Relaxed point defects in InAgMgS3 (Cc)

Each is one defect in a periodic cell, named by the atoms that it adds and removes. Nearby atoms may have rearranged, and its site needn't be the most stable one. Unless it was free, the lattice is the bulk crystal's, which may come from another functional.

S in place of one Mg atom (Ag8In8Mg7S25, charge -2), loosely relaxed in r2SCAN:
48
Lattice="0.0008 -7.0713 -6.6581 0.0008 7.0713 -6.6581 12.2485 0 0.0412" pbc="T T T"
S 10.34 2.403 -10.86
S 4.124 -1.078 -10.765
S 12.178 -1.129 -10.752
S 8.186 -1.187 -10.664
S 2.058 2.311 -10.656
S 5.917 2.427 -10.625
In 6.131 -2.275 -9.954
Ag 8.254 1.34 -9.981
In 12.208 1.268 -9.92
Ag 2.03 -2.313 -9.821
Mg 10.182 -2.321 -9.842
Mg 3.98 1.174 -9.822
S 10.317 -2.442 -7.458
S 5.917 -2.16 -7.454
S 10.424 4.577 -7.51
S 12.011 -5.857 -7.393
S 4.181 -5.818 -7.365
S 4.042 1.173 -7.377
S 12.228 1.166 -7.391
S 8.15 1.361 -7.387
S 5.955 4.663 -7.361
S 2.063 -2.302 -7.276
S 2.098 4.889 -7.337
S 8.318 -5 -7.079
Ag 8.299 -1.105 -6.884
In 0.016 5.982 -6.663
Ag 1.907 -4.811 -6.564
In 12.204 -1.23 -6.636
In 6.069 2.314 -6.577
Mg 10.228 2.351 -6.601
In 6.078 -4.485 -6.481
Mg 3.952 -1.079 -6.489
Ag 1.99 2.5 -6.477
Ag 8.331 5.605 -6.482
Mg 4.064 6.028 -6.546
S 8.17 -1.618 -4.311
S 10.394 2.501 -4.185
S 12.152 -1.104 -4.097
S 6.108 2.415 -4.075
S 4.159 -1.034 -4.039
S 2.111 2.305 -3.949
Ag 8.584 0.843 -3.838
Mg 10.21 -2.464 -3.294
Ag 2.016 -2.32 -3.235
In 6.135 -2.265 -3.193
In 0.04 1.224 -3.208
Mg 4.131 1.245 -3.15
S 7.858 0.365 -1.482

S in place of one Mg atom (Ag8In8Mg7S25, charge +1, atomic moments summing to 0.7 μB), relaxed in r2SCAN:
48
Lattice="0.0008 -7.0713 -6.6581 0.0008 7.0713 -6.6581 12.2485 0 0.0412" pbc="T T T"
S 12.138 -1.178 -10.792
S 4.066 -1.107 -10.799
S 6 2.407 -10.754
S 8.098 -1.191 -10.671
S 2.035 2.287 -10.747
S 10.19 2.382 -10.646
Mg 10.117 -2.384 -10.117
In 6.043 -2.293 -9.976
In 12.233 1.203 -10.023
Ag 1.999 -2.391 -9.937
Mg 3.988 1.169 -9.925
Ag 8.144 1.229 -9.849
S 9.955 -2.257 -7.556
S 0.076 -6.016 -7.501
S 4.294 -6.005 -7.5
S 8.302 -5.319 -7.519
S 5.915 -2.287 -7.452
S 12.116 1.038 -7.487
S 4.115 1.1 -7.49
S 1.972 -2.401 -7.392
S 10.318 4.616 -7.443
S 2.093 4.659 -7.385
S 5.998 4.689 -7.442
S 8.144 1.291 -7.332
S 9.888 -4.263 -6.857
In 0.086 5.819 -6.69
Ag 2.174 -4.863 -6.626
In 6.04 -4.586 -6.564
In 12.23 -1.277 -6.605
Mg 3.887 -1.154 -6.586
Ag 1.968 2.224 -6.616
In 6.061 2.316 -6.628
Mg 10.208 2.327 -6.603
Mg 4 5.877 -6.575
Ag 7.93 -1.039 -6.424
Ag 8.205 5.372 -6.412
S 10.333 2.383 -4.156
S 12.097 -1.212 -4.13
S 4.079 -1.113 -4.146
S 2.062 2.269 -4.089
S 6.016 2.401 -4.109
S 8.146 -1.228 -3.932
Ag 8.21 1.222 -3.382
Ag 1.993 -2.37 -3.254
In 6.056 -2.285 -3.293
In 0.064 1.148 -3.3
Mg 4.028 1.168 -3.282
Mg 10.139 -2.411 -3.21

S in place of one Mg atom (Ag8In8Mg7S25, charge -1, atomic moments summing to 0.7 μB), loosely relaxed in r2SCAN:
48
Lattice="0.0008 -7.0713 -6.6581 0.0008 7.0713 -6.6581 12.2485 0 0.0412" pbc="T T T"
S 10.311 2.429 -10.85
S 4.127 -1.073 -10.754
S 12.179 -1.116 -10.774
S 8.18 -1.165 -10.654
S 2.053 2.316 -10.685
S 5.938 2.432 -10.642
In 12.203 1.273 -9.954
In 6.127 -2.254 -9.938
Mg 10.197 -2.297 -9.855
Ag 8.25 1.35 -9.947
Ag 2.019 -2.307 -9.831
Mg 3.973 1.19 -9.828
S 10.292 -2.46 -7.472
S 10.417 4.593 -7.502
S 4.199 -5.864 -7.408
S 12.02 -5.846 -7.404
S 5.967 -2.191 -7.429
S 12.232 1.135 -7.426
S 4.082 1.184 -7.384
S 8.18 1.351 -7.358
S 5.984 4.695 -7.365
S 2.094 4.866 -7.361
S 2.07 -2.306 -7.296
S 8.36 -5.123 -6.938
Ag 8.325 -1.098 -6.772
In 12.199 -1.26 -6.653
In 0.038 5.996 -6.679
Ag 1.927 -4.808 -6.587
In 6.099 2.323 -6.577
Mg 10.274 2.351 -6.608
In 6.022 -4.506 -6.489
Mg 3.963 -1.081 -6.514
Ag 1.977 2.468 -6.521
Mg 4.038 5.999 -6.533
Ag 8.304 5.449 -6.438
S 8.159 -1.498 -4.204
S 10.358 2.505 -4.176
S 12.134 -1.092 -4.12
S 4.134 -1.033 -4.06
S 6.099 2.419 -4.059
S 2.078 2.328 -3.99
Ag 8.437 0.953 -3.873
Mg 10.223 -2.442 -3.286
Ag 1.986 -2.322 -3.256
In 6.086 -2.262 -3.212
In 0.031 1.231 -3.221
Mg 4.076 1.252 -3.196
S 8.079 0.347 -1.422

S in place of one In atom (Ag8In7Mg8S25, charge +1), relaxed in r2SCAN:
48
Lattice="0.0008 -7.0713 -6.6581 0.0008 7.0713 -6.6581 12.2485 0 0.0412" pbc="T T T"
S 12.148 -1.226 -10.839
S 4.076 -1.115 -10.804
S 1.652 2.399 -10.78
S 5.963 2.361 -10.776
S 10.497 2.373 -10.822
S 8.152 -1.216 -10.689
S 0.004 1.415 -10.169
Ag 1.943 -2.368 -9.952
In 6.1 -2.303 -9.982
Mg 10.149 -2.344 -9.912
Mg 3.974 1.137 -9.924
Ag 8.251 1.224 -9.924
S 12.16 -6.01 -7.482
S 5.994 -2.389 -7.466
S 10.244 -2.423 -7.458
S 4.096 1.123 -7.504
S 10.215 4.6 -7.462
S 6.006 4.693 -7.456
S 4.077 -5.947 -7.435
S 2.013 -2.282 -7.388
S 8.142 1.249 -7.389
S 2.073 4.706 -7.375
S 8.152 -5.846 -7.314
S 12.106 1.215 -7.276
Ag 1.963 -4.686 -6.694
Mg 10.206 -4.734 -6.735
In 12.208 -1.154 -6.668
In 6.092 2.321 -6.658
In 6.097 -4.748 -6.645
Mg 4.011 -1.163 -6.624
Ag 8.143 -1.177 -6.608
Ag 1.983 2.252 -6.576
In 12.233 5.746 -6.644
Mg 4.019 5.892 -6.593
Ag 8.164 5.855 -6.565
Mg 10.101 2.349 -6.495
S 4.113 -1.137 -4.165
S 8.163 -1.315 -4.059
S 12.115 -1.146 -4.131
S 5.993 2.388 -4.136
S 2.045 2.294 -4.047
S 10.175 2.411 -4.047
In 6.098 -2.337 -3.304
Mg 4.021 1.152 -3.25
In 12.216 1.229 -3.346
Mg 10.17 -2.327 -3.21
Ag 1.991 -2.183 -3.19
Ag 8.096 1.113 -3.216

Ag in place of one S atom (Ag9In8Mg8S23, charge +1), relaxed in r2SCAN:
48
Lattice="0.0008 -7.0713 -6.6581 0.0008 7.0713 -6.6581 12.2485 0 0.0412" pbc="T T T"
S 5.921 2.37 -10.779
S 8.119 -1.204 -10.69
S 4.002 -1.143 -10.717
S 12.183 -1.101 -10.697
S 10.346 2.385 -10.748
In 0.333 1.379 -10.108
In 6.088 -2.299 -9.978
Mg 10.134 -2.309 -9.93
Mg 3.933 1.17 -9.932
Ag 8.203 1.247 -9.928
Ag 1.947 -2.425 -9.69
S 4.214 -6.086 -7.481
Ag 2.042 -4.911 -7.519
S 10.233 -2.459 -7.481
S 5.99 -2.41 -7.46
S 4.058 1.123 -7.488
S 12.193 1.132 -7.489
S 12.031 -6.015 -7.441
S 8.167 -5.841 -7.356
S 8.141 1.19 -7.382
S 10.223 4.617 -7.427
S 5.985 4.657 -7.425
S 2.009 4.682 -7.302
S 2.02 -2.427 -7.031
In 12.153 -1.198 -6.65
In 6.109 2.282 -6.661
In 6.137 -4.762 -6.634
Mg 4.057 -1.155 -6.616
Ag 8.151 -1.23 -6.555
Mg 10.153 2.313 -6.638
Ag 8.135 5.868 -6.569
Mg 10.12 -4.707 -6.514
Mg 3.992 5.812 -6.513
In 12.2 5.773 -6.532
Ag 1.985 2.257 -6.423
Ag 2.023 -4.09 -4.834
S 4.122 -1.164 -4.159
S 10.21 2.465 -4.181
S 12.062 -1.176 -4.119
S 5.981 2.397 -4.147
S 8.143 -1.252 -4.012
S 1.993 2.228 -3.892
In 6.117 -2.339 -3.271
Mg 4.067 1.115 -3.279
In 12.09 1.183 -3.307
Mg 10.1 -2.426 -3.215
Ag 8.145 1.212 -3.248
Ag 1.985 -1.879 -3.045

Ag in place of one S atom (Ag9In8Mg8S23, charge +3), loosely relaxed in r2SCAN:
48
Lattice="0.0008 -7.0713 -6.6581 0.0008 7.0713 -6.6581 12.2485 0 0.0412" pbc="T T T"
S 6.151 2.373 -10.79
S 4.074 -1.228 -10.731
S 8.221 -1.248 -10.7
S 12.191 -1.235 -10.686
Mg 10.159 -2.514 -9.963
In 6.161 -2.381 -9.988
Ag 8.283 1.14 -9.934
Mg 4.575 0.888 -9.783
In 11.159 0.725 -9.68
Ag 2.145 -2.58 -9.581
S 4.227 -6.059 -7.48
S 6.001 -2.421 -7.482
S 10.196 -2.348 -7.514
S 4.148 1.082 -7.454
S 12.135 1.213 -7.474
S 12.161 -5.925 -7.405
Ag 2.182 -4.756 -7.374
S 8.236 1.249 -7.431
S 5.993 4.649 -7.419
S 10.231 4.655 -7.384
S 8.186 -5.902 -7.307
S 2.011 4.754 -7.34
S 1.954 -2.303 -7.047
In 6.167 -4.763 -6.663
Mg 10.121 -4.659 -6.738
Mg 4.08 -1.195 -6.554
Ag 8.076 -1.168 -6.59
In 12.081 -1.094 -6.59
In 6.169 2.296 -6.648
Ag 2.123 2.369 -6.587
Ag 8.1 5.816 -6.575
In 12.213 5.841 -6.573
Mg 10.152 2.396 -6.495
Mg 4.015 5.835 -6.534
Ag 0.668 -3.729 -5.249
S 10.635 -4.383 -4.315
S 8.152 -1.269 -4.077
S 4.171 -1.185 -4.135
S 12.102 -1.107 -4.072
S 2.097 2.246 -4.052
S 6.095 2.345 -4.148
S 10.204 2.298 -4.081
Mg 4.126 1.109 -3.291
In 0.007 1.257 -3.313
In 6.157 -2.33 -3.244
Ag 8.115 1.081 -3.156
Mg 10.103 -2.247 -3.128
Ag 2.035 -1.81 -3.08

Ag in place of one S atom (Ag9In8Mg8S23, charge -1), loosely relaxed in r2SCAN:
48
Lattice="0.0008 -7.0713 -6.6581 0.0008 7.0713 -6.6581 12.2485 0 0.0412" pbc="T T T"
S 2.158 2.257 -11.061
S 10.172 2.467 -10.951
S 4.095 -1.156 -10.809
S 12.077 -0.972 -10.822
S 6.023 2.365 -10.794
S 8.146 -1.267 -10.686
In 6.098 -2.33 -9.986
Mg 3.979 1.169 -10.014
Mg 10.223 -2.298 -9.918
Ag 1.842 -2.202 -9.89
Ag 8.236 1.197 -9.947
In 0.046 1.578 -9.895
S 4.15 -5.999 -7.529
S 12.073 -5.972 -7.533
S 5.935 -2.418 -7.472
S 10.243 -2.412 -7.494
S 4.088 1.092 -7.532
S 5.969 4.65 -7.491
S 8.132 -5.873 -7.383
S 1.851 -2.194 -7.359
S 8.134 1.145 -7.39
S 10.186 4.538 -7.388
S 2.018 4.804 -7.415
Ag 0.268 1.416 -7.27
Ag 1.97 -4.682 -6.923
In 6.102 -4.783 -6.652
Mg 10.136 -4.686 -6.691
Mg 3.902 -1.225 -6.651
In 6.107 2.274 -6.704
Ag 8.144 -1.321 -6.574
Ag 8.115 5.845 -6.57
In 12.166 5.848 -6.616
Mg 4.004 5.903 -6.596
Mg 10.06 2.268 -6.492
In 12.055 -1.022 -6.366
Ag 2.535 2.667 -6.274
S 4.1 -1.111 -4.204
S 5.964 2.378 -4.188
S 10.212 2.437 -4.08
S 8.125 -1.234 -4.024
S 1.975 2.314 -3.904
S 12.129 -1.388 -3.81
In 6.07 -2.323 -3.361
In 12.157 1.052 -3.407
Ag 2.147 -2.58 -3.302
Mg 4 1.145 -3.297
Ag 8.1 1.209 -3.258
Mg 10.033 -2.47 -3.184

Ag in place of one S atom (Ag9In8Mg8S23, charge -3), relaxed in r2SCAN:
48
Lattice="0.0008 -7.0713 -6.6581 0.0008 7.0713 -6.6581 12.2485 0 0.0412" pbc="T T T"
S 12.083 -1.047 -10.887
S 2.039 2.211 -10.888
S 4.114 -1.138 -10.772
S 5.948 2.388 -10.733
S 8.103 -1.127 -10.576
Ag 1.785 -2.278 -9.898
In 6.108 -2.321 -9.924
Mg 3.926 1.157 -9.939
Mg 10.177 -2.228 -9.846
Ag 8.228 1.362 -9.837
In 12.159 1.401 -9.724
S 4.21 -6.055 -7.473
S 2.424 -2.762 -7.486
S 10.439 -2.389 -7.459
S 4.05 1.079 -7.467
S 10.085 4.74 -7.484
S 6.152 -2.362 -7.4
S 5.959 4.634 -7.423
S 2.006 4.855 -7.449
S 8.112 -5.842 -7.281
S 8.169 1.269 -7.297
Ag 12.23 1.301 -7.118
Mg 10.226 -4.694 -6.759
In 0.49 -1.265 -6.779
Ag 1.778 -5.108 -6.717
In 12.13 5.97 -6.733
In 6.089 -4.741 -6.598
Mg 4.043 -1.266 -6.643
Ag 8.42 -1.206 -6.558
In 6.066 2.246 -6.628
Mg 3.987 5.868 -6.547
Mg 10.029 2.592 -6.374
Ag 8.077 5.881 -6.44
Ag 2.367 2.724 -6.269
In 12.017 1.188 -4.466
S 10.169 -4.619 -4.329
S 4.127 -1.101 -4.182
S 5.899 2.395 -4.111
S 8.12 -1.261 -4.013
S 12.143 -1.328 -4.023
S 1.967 2.282 -3.878
S 9.868 2.597 -3.943
Ag 2.045 -2.497 -3.366
Mg 10.149 -2.431 -3.293
In 6.073 -2.311 -3.288
Mg 3.929 1.145 -3.228
Ag 7.991 1.109 -3.147
S 11.991 1.078 -1.126

Ag in place of one S atom (Ag9In8Mg8S23, charge +2, atomic moments summing to 0.7 μB), loosely relaxed in r2SCAN:
48
Lattice="0.0008 -7.0713 -6.6581 0.0008 7.0713 -6.6581 12.2485 0 0.0412" pbc="T T T"
S 8.076 -1.393 -10.766
S 6.16 2.332 -10.751
S 4.048 -1.238 -10.716
S 12.147 -1.21 -10.735
Mg 10.13 -2.452 -9.995
In 6.066 -2.483 -9.945
Ag 1.938 -2.502 -9.737
In 10.837 0.734 -9.692
Ag 8.037 0.845 -9.706
Mg 4.556 0.865 -9.747
S 12.176 -5.93 -7.476
Ag 2.179 -4.708 -7.543
S 10.222 -2.344 -7.549
S 12.138 1.248 -7.529
S 4.247 -6.046 -7.447
S 6.022 -2.435 -7.435
S 4.136 1.096 -7.42
S 10.251 4.644 -7.447
S 5.992 4.654 -7.379
S 2.02 4.77 -7.353
S 8.178 1.251 -7.268
S 8.286 -5.842 -7.247
S 2.001 -2.212 -7.174
In 12.095 -1.037 -6.658
In 6.213 -4.789 -6.628
Mg 10.248 -4.603 -6.626
In 6.123 2.312 -6.55
Ag 2.027 2.359 -6.603
Ag 8.162 5.847 -6.637
In 12.21 5.852 -6.575
Mg 4.111 -1.183 -6.532
Ag 8.14 -1.209 -6.548
Mg 10.19 2.398 -6.522
Mg 4.006 5.845 -6.519
Ag 0.969 -3.557 -5.303
S 11.12 -4.286 -4.36
S 4.165 -1.25 -4.111
S 12.092 -1.005 -4.139
S 2.108 2.243 -4.054
S 6.05 2.24 -4.059
S 10.161 2.354 -4.105
S 8.178 -1.319 -4.022
Mg 4.07 1.038 -3.252
In 12.214 1.316 -3.316
In 6.169 -2.377 -3.207
Mg 10.204 -2.318 -3.209
Ag 1.957 -1.786 -3.091
Ag 8.169 1.044 -3.105

Ag in place of one S atom (Ag9In8Mg8S23, charge -2, atomic moments summing to 0.5 μB), loosely relaxed in r2SCAN:
48
Lattice="0.0008 -7.0713 -6.6581 0.0008 7.0713 -6.6581 12.2485 0 0.0412" pbc="T T T"
S 10.226 2.426 -10.954
S 12.082 -1.049 -10.887
S 2.061 2.211 -10.93
S 4.12 -1.129 -10.783
S 5.984 2.378 -10.738
S 8.125 -1.183 -10.623
In 6.108 -2.327 -9.952
Mg 3.947 1.172 -9.953
Mg 10.194 -2.264 -9.893
Ag 1.839 -2.201 -9.903
Ag 8.243 1.297 -9.895
In 12.227 1.371 -9.733
S 4.167 -5.997 -7.466
S 10.29 -2.436 -7.472
S 4.041 1.104 -7.471
S 10.154 4.681 -7.48
S 2.147 -2.501 -7.399
S 6.04 -2.388 -7.431
S 5.968 4.649 -7.439
S 2.024 4.844 -7.445
S 8.123 -5.861 -7.293
S 8.154 1.24 -7.338
Ag 0.069 1.341 -7.134
Ag 1.778 -4.975 -6.779
Mg 10.234 -4.755 -6.723
In 6.069 2.265 -6.652
In 12.168 5.971 -6.725
In 6.1 -4.761 -6.599
In 0.12 -1.286 -6.623
Mg 3.994 -1.227 -6.624
Ag 8.266 -1.226 -6.559
Mg 3.995 5.903 -6.567
Ag 8.116 5.851 -6.5
Mg 9.977 2.543 -6.386
Ag 2.413 2.743 -6.219
In 12.142 1.188 -4.375
S 4.129 -1.107 -4.172
S 5.959 2.381 -4.135
S 12.157 -1.353 -3.992
S 8.134 -1.26 -4.015
S 9.988 2.524 -3.975
S 2.034 2.341 -3.814
Ag 2.091 -2.531 -3.344
Mg 10.127 -2.456 -3.279
In 6.087 -2.32 -3.304
Mg 3.996 1.14 -3.234
Ag 8.032 1.126 -3.154
S 12.013 1.073 -1.139

Ag in place of one Mg atom (Ag9In8Mg7S24, charge -1), relaxed in r2SCAN:
48
Lattice="0.0008 -7.0713 -6.6581 0.0008 7.0713 -6.6581 12.2485 0 0.0412" pbc="T T T"
S 4.116 -1.115 -10.818
S 12.135 -1.132 -10.794
S 5.983 2.384 -10.804
S 8.14 -1.261 -10.709
S 2.024 2.29 -10.707
S 10.201 2.413 -10.667
In 6.099 -2.317 -9.964
Mg 10.153 -2.365 -9.934
Ag 2.009 -2.337 -9.916
Mg 4.006 1.166 -9.944
Ag 8.117 1.157 -9.886
In 12.197 1.24 -9.948
S 4.09 -5.96 -7.483
S 12.15 -5.935 -7.476
S 5.991 -2.401 -7.455
S 10.226 -2.328 -7.524
S 4.12 1.09 -7.498
S 5.975 4.675 -7.477
S 8.117 -5.88 -7.407
S 2.03 -2.301 -7.373
S 12.159 1.164 -7.426
S 10.252 4.656 -7.45
S 2.044 4.764 -7.387
S 8.136 1.26 -7.339
In 6.124 -4.799 -6.676
In 12.202 -1.227 -6.663
In 12.244 5.886 -6.657
Ag 1.977 -4.757 -6.595
Mg 4.01 -1.183 -6.603
Ag 8.163 -1.18 -6.578
Ag 2.046 2.339 -6.593
In 6.081 2.32 -6.648
Mg 10.156 2.369 -6.602
Mg 4.007 5.911 -6.609
Ag 8.148 5.874 -6.596
Ag 10.121 -4.646 -6.519
S 4.122 -1.109 -4.159
S 10.249 2.422 -4.16
S 12.116 -1.157 -4.137
S 2.027 2.295 -4.057
S 5.966 2.392 -4.139
S 8.156 -1.245 -4.034
Ag 2.01 -2.338 -3.277
In 6.109 -2.324 -3.334
Mg 3.993 1.163 -3.262
Ag 8.132 1.207 -3.264
In 12.223 1.204 -3.291
Mg 10.143 -2.381 -3.241

Ag in place of one In atom (Ag9In7Mg8S24, charge -2), relaxed in r2SCAN:
48
Lattice="0.0008 -7.0713 -6.6581 0.0008 7.0713 -6.6581 12.2485 0 0.0412" pbc="T T T"
S 12.105 -1.169 -10.81
S 4.121 -1.107 -10.804
S 6.012 2.38 -10.782
S 10.17 2.46 -10.847
S 8.152 -1.242 -10.676
S 2.073 2.31 -10.75
Mg 10.199 -2.354 -9.956
Ag 1.944 -2.315 -9.954
In 6.102 -2.299 -9.975
Mg 3.954 1.212 -9.96
Ag 8.22 1.224 -9.904
Ag 12.2 1.256 -9.923
S 4.135 -5.97 -7.495
S 12.094 -5.951 -7.48
S 5.985 -2.392 -7.454
S 10.254 -2.431 -7.502
S 4.108 1.107 -7.491
S 10.216 4.631 -7.485
S 5.981 4.68 -7.468
S 8.144 -5.829 -7.368
S 2.006 -2.301 -7.398
S 12.12 1.155 -7.363
S 2.031 4.8 -7.406
S 8.141 1.228 -7.343
In 6.089 2.299 -6.664
Ag 1.968 -4.756 -6.567
In 6.101 -4.766 -6.63
Mg 3.971 -1.177 -6.62
Ag 8.182 -1.222 -6.571
In 12.215 -1.156 -6.637
Mg 10.176 2.342 -6.598
Ag 1.977 2.358 -6.601
In 12.204 5.823 -6.576
Mg 3.988 5.906 -6.589
Ag 8.157 5.871 -6.57
Mg 10.145 -4.69 -6.548
S 4.143 -1.085 -4.178
S 12.121 -1.178 -4.102
S 5.973 2.405 -4.143
S 10.206 2.413 -4.138
S 8.143 -1.219 -4.017
S 2.024 2.279 -4.033
Ag 2.047 -2.416 -3.299
Mg 10.132 -2.436 -3.287
In 6.1 -2.322 -3.338
Mg 4.003 1.167 -3.27
In 12.199 1.188 -3.327
Ag 8.122 1.214 -3.246

Ag in place of one In atom (Ag9In7Mg8S24, charge -1, atomic moments summing to 0.7 μB), relaxed in r2SCAN:
48
Lattice="0.0008 -7.0713 -6.6581 0.0008 7.0713 -6.6581 12.2485 0 0.0412" pbc="T T T"
S 10.19 2.501 -10.86
S 12.177 -1.151 -10.809
S 4.116 -1.127 -10.805
S 5.973 2.372 -10.782
S 8.166 -1.223 -10.675
S 1.964 2.271 -10.743
In 6.119 -2.305 -9.979
Mg 10.219 -2.324 -9.956
Ag 1.97 -2.36 -9.938
Mg 3.937 1.168 -9.943
Ag 12.114 1.234 -9.91
Ag 8.223 1.254 -9.919
S 4.113 -5.971 -7.475
S 12.101 -5.942 -7.481
S 5.996 -2.395 -7.458
S 10.259 -2.409 -7.505
S 4.105 1.105 -7.487
S 10.229 4.643 -7.471
S 5.994 4.678 -7.466
S 8.148 -5.833 -7.362
S 2.012 -2.323 -7.377
S 8.155 1.235 -7.361
S 12.135 1.159 -7.373
S 2.033 4.784 -7.425
In 6.098 2.299 -6.665
In 6.101 -4.769 -6.642
Ag 1.961 -4.747 -6.561
Mg 10.143 -4.676 -6.584
Mg 3.991 -1.183 -6.622
Ag 8.18 -1.215 -6.579
In 12.222 -1.165 -6.634
Ag 1.987 2.361 -6.594
Mg 10.177 2.354 -6.587
In 12.222 5.832 -6.597
Mg 3.998 5.889 -6.594
Ag 8.156 5.87 -6.563
S 4.106 -1.128 -4.165
S 12.117 -1.173 -4.105
S 5.974 2.395 -4.145
S 10.224 2.436 -4.132
S 8.125 -1.202 -4.028
S 2.034 2.264 -4.039
Ag 2.039 -2.431 -3.318
Mg 10.11 -2.384 -3.269
In 6.101 -2.325 -3.329
Mg 4.007 1.149 -3.262
In 12.205 1.199 -3.329
Ag 8.131 1.23 -3.241

Mg in place of one S atom (Ag8In8Mg9S23, charge +2), loosely relaxed in r2SCAN:
48
Lattice="0.0008 -7.0713 -6.6581 0.0008 7.0713 -6.6581 12.2485 0 0.0412" pbc="T T T"
S 4.012 -1.081 -10.925
S 12.183 -1.152 -10.779
S 6.012 2.419 -10.826
S 10.435 2.409 -10.661
S 8.075 -1.237 -10.577
S 1.962 2.271 -10.588
In 5.891 -2.401 -10.177
Mg 10.21 -2.411 -10.185
Ag 8.224 1.388 -10.07
Mg 4.009 1.195 -10.001
Ag 2.034 -2.377 -9.838
In 0.061 1.087 -9.582
Mg 8.071 -1.102 -8.133
S 6.004 -2.348 -7.605
S 10.305 -2.328 -7.637
S 2.06 4.87 -7.61
S 12.181 -5.879 -7.492
S 4.112 -5.841 -7.492
S 4.122 1.086 -7.548
S 8.178 1.232 -7.432
S 6.043 4.689 -7.41
S 1.97 -2.255 -7.337
S 10.361 4.666 -7.324
S 8.271 -5.739 -7.238
In 0.095 -0.673 -7.1
In 6.147 -4.736 -6.683
In 6.065 2.294 -6.701
Ag 8.211 5.929 -6.695
Mg 4.015 5.976 -6.717
Mg 3.992 -1.177 -6.623
Ag 2.395 2.67 -6.551
In 0.126 5.949 -6.625
Ag 1.993 -4.677 -6.459
Mg 10.303 -4.635 -6.483
Mg 10.033 2.443 -6.521
Ag 9.208 -1.574 -5.665
S 12.067 -1.048 -4.41
S 4.161 -1.116 -4.182
S 6.033 2.309 -4.193
S 10.246 2.349 -4.157
S 2.058 2.307 -4.118
S 8.238 -1.198 -3.579
Ag 1.909 -2.273 -3.543
In 0.041 1.178 -3.38
In 6.091 -2.326 -3.289
Mg 4.003 1.151 -3.286
Mg 10.357 -2.404 -3.094
Ag 8.149 1.345 -3.109

Mg in place of one S atom (Ag8In8Mg9S23, charge +4), loosely relaxed in r2SCAN:
48
Lattice="0.0008 -7.0713 -6.6581 0.0008 7.0713 -6.6581 12.2485 0 0.0412" pbc="T T T"
S 4.127 -1.216 -10.886
S 6.188 2.385 -10.919
S 8.211 -1.221 -10.778
S 12.167 -1.086 -10.79
In 6.181 -2.375 -10.081
Ag 8.392 1.227 -10.096
Ag 2.165 -2.6 -9.958
Mg 10.126 -2.411 -9.96
Mg 4.586 0.909 -9.956
In 11.227 0.891 -9.713
S 4.188 -6.029 -7.57
S 0.021 -5.828 -7.552
S 6.029 -2.443 -7.585
S 4.149 1.102 -7.594
S 8.152 1.186 -7.554
S 5.996 4.692 -7.567
S 8.238 -5.906 -7.481
S 10.212 -2.36 -7.542
S 2.04 -2.135 -7.483
S 10.211 4.627 -7.472
Ag 2.255 -4.541 -7.352
S 12.092 1.148 -7.403
S 1.918 4.636 -7.243
In 6.209 -4.796 -6.786
Mg 10.157 -4.672 -6.804
Mg 2.117 2.166 -6.82
In 6.181 2.366 -6.772
Mg 4.109 -1.236 -6.667
Ag 8.078 -1.213 -6.68
Mg 4.021 5.848 -6.668
In 12.087 6.007 -6.707
In 12.188 -1.319 -6.596
Mg 9.991 2.344 -6.584
Ag 8.099 5.849 -6.636
Ag 0.165 3.556 -5.215
S 10.34 -4.435 -4.369
S 2.119 2.063 -4.305
S 6.093 2.368 -4.285
S 4.143 -1.206 -4.229
S 8.177 -1.192 -4.179
S 10.348 2.37 -4.161
S 12.186 -1.312 -4.093
In 6.192 -2.317 -3.403
In 0.028 1.012 -3.369
Mg 4.23 1.069 -3.357
Ag 8.103 1.153 -3.302
Mg 10.065 -2.294 -3.237
Ag 2.143 -1.902 -2.986

Mg in place of one S atom (Ag8In8Mg9S23, charge -2), loosely relaxed in r2SCAN:
48
Lattice="0.0008 -7.0713 -6.6581 0.0008 7.0713 -6.6581 12.2485 0 0.0412" pbc="T T T"
S 2.104 2.365 -10.854
S 4.173 -1.053 -10.774
S 5.863 2.527 -10.783
S 10.272 2.471 -10.824
S 8.313 -1.436 -10.682
S 11.975 -1.16 -10.691
Mg 10.259 -2.796 -9.95
Mg 10.055 0.205 -9.994
Ag 2.017 -2.312 -9.913
In 6.129 -2.261 -9.866
Mg 3.899 1.2 -9.841
Ag 7.831 1.982 -9.486
In 0.424 2.472 -9.047
S 9.216 0.825 -7.833
S 4.13 -5.936 -7.468
S 10.414 -2.505 -7.541
S 3.728 1.151 -7.453
S 5.955 4.676 -7.461
S 12.084 -6.002 -7.414
S 1.975 -2.347 -7.392
S 8.149 -5.806 -7.259
S 6.038 -2.24 -7.346
S 10.206 4.566 -7.345
S 2.028 4.773 -7.216
Ag 1.958 -4.749 -6.715
In 6.088 -4.666 -6.661
Mg 3.878 -1.114 -6.66
In 0.026 -0.87 -6.674
In 6.305 1.875 -6.713
Mg 10.761 2.208 -6.663
Mg 10.183 -4.659 -6.561
Ag 8.347 -1.218 -6.57
Ag 1.339 1.557 -6.568
Ag 8.055 5.837 -6.59
Mg 4.06 5.919 -6.575
In 12.187 5.818 -6.511
S 4.07 -0.957 -4.179
S 10.237 2.091 -4.245
S 1.87 2.273 -4.109
S 12.131 -1.394 -3.957
S 8.123 -1.218 -4.025
S 5.949 2.501 -3.957
In 12.218 0.965 -3.252
Mg 3.952 1.321 -3.263
In 6.009 -2.146 -3.24
Ag 8.002 1.217 -3.159
Mg 10.048 -2.391 -3.149
Ag 2.185 -2.339 -3.122
